Relaxed surfaces of NiIr2Ge6 (Immm)

Miller indices refer to the conventional cell with roughly a = 4.1 Å, b = 12.4 Å, c = 5.8 Å. A slab's termination, or an adsorbate's site, needn't be the most stable one. Unless it was free, the lattice is the bulk crystal's, which may come from another functional.

A (101) slab with CO added as an adsorbate (1 C, 18 Ge, 6 Ir, 3 Ni and 1 O atoms), relaxed in RPBE with the first 18 atoms held:
29
Lattice="7.2733 0 0 -3.6366 6.3029 0 0 0 22.9751" pbc="T T F"
Ge 7.239 0 5.99
Ge 3.655 2.092 5.997
Ge 0.019 4.211 5.997
Ni 4.842 0 6.809
Ir 1.22 2.09 6.815
Ir -2.416 4.213 6.815
Ge 6.026 2.042 7.632
Ge 2.39 4.261 7.632
Ge 2.494 0 7.704
Ge 4.789 0 9.331
Ge 1.222 2.074 9.349
Ge -2.414 4.229 9.349
Ni 2.411 0 10.238
Ir 6.047 2.092 10.238
Ir 2.411 4.21 10.238
Ge 0.032 0 11.144
Ge 3.599 2.074 11.126
Ge -0.038 4.229 11.126
Ge 2.388 0.094 12.737
Ge 5.969 2.075 12.818
Ge 2.471 4.178 12.819
Ni 7.252 0.017 13.639
Ir -0.032 4.222 13.657
Ir 3.6 2.112 14.044
Ge 0.997 2.065 14.447
Ge -2.413 4.401 14.441
Ge 1.322 6.199 14.409
C 3.602 2.116 15.919
O 3.609 2.123 17.086

A (101) slab with CO added as an adsorbate (1 C, 18 Ge, 6 Ir, 3 Ni and 1 O atoms), relaxed in RPBE with the first 18 atoms held:
29
Lattice="7.2733 0 0 -3.6366 6.3029 0 0 0 22.9751" pbc="T T F"
Ge 7.239 0 5.99
Ge 3.655 2.092 5.997
Ge 0.019 4.211 5.997
Ni 4.842 0 6.809
Ir 1.22 2.09 6.815
Ir -2.416 4.213 6.815
Ge 6.026 2.042 7.632
Ge 2.39 4.261 7.632
Ge 2.494 0 7.704
Ge 4.789 0 9.331
Ge 1.222 2.074 9.349
Ge -2.414 4.229 9.349
Ni 2.411 0 10.238
Ir 6.047 2.092 10.238
Ir 2.411 4.21 10.238
Ge 0.032 0 11.144
Ge 3.599 2.074 11.126
Ge -0.038 4.229 11.126
Ge 2.276 0.001 12.747
Ge 6.102 1.992 12.82
Ge 2.465 4.312 12.82
Ir 3.595 2.092 13.68
Ir -0.04 4.213 13.68
Ni 7.258 0 13.969
Ge 4.707 0.002 14.412
Ge 1.246 2.24 14.457
Ge 4.884 4.062 14.456
C -3.613 6.298 15.753
O -3.629 6.297 16.918

A (101) slab (18 Ge, 6 Ir and 3 Ni atoms), relaxed in RPBE with the first 18 atoms held:
27
Lattice="7.2733 0 0 -3.6366 6.3029 0 0 0 22.9751" pbc="T T F"
Ge 7.239 0 5.99
Ge 3.655 2.092 5.997
Ge 0.019 4.211 5.997
Ni 4.842 0 6.809
Ir 1.22 2.09 6.815
Ir -2.416 4.213 6.815
Ge 6.026 2.042 7.632
Ge 2.39 4.261 7.632
Ge 2.494 0 7.704
Ge 4.789 0 9.331
Ge 1.222 2.074 9.349
Ge -2.414 4.229 9.349
Ni 2.411 0 10.238
Ir 6.047 2.092 10.238
Ir 2.411 4.21 10.238
Ge 0.032 0 11.144
Ge 3.599 2.074 11.126
Ge -0.038 4.229 11.126
Ge 2.324 0.001 12.778
Ge 6.063 2.05 12.854
Ge 2.427 4.255 12.854
Ni 7.25 0.001 13.676
Ir 3.597 2.084 13.676
Ir -0.04 4.222 13.676
Ge 4.865 0.001 14.487
Ge 1.16 2.099 14.476
Ge 4.797 4.207 14.476
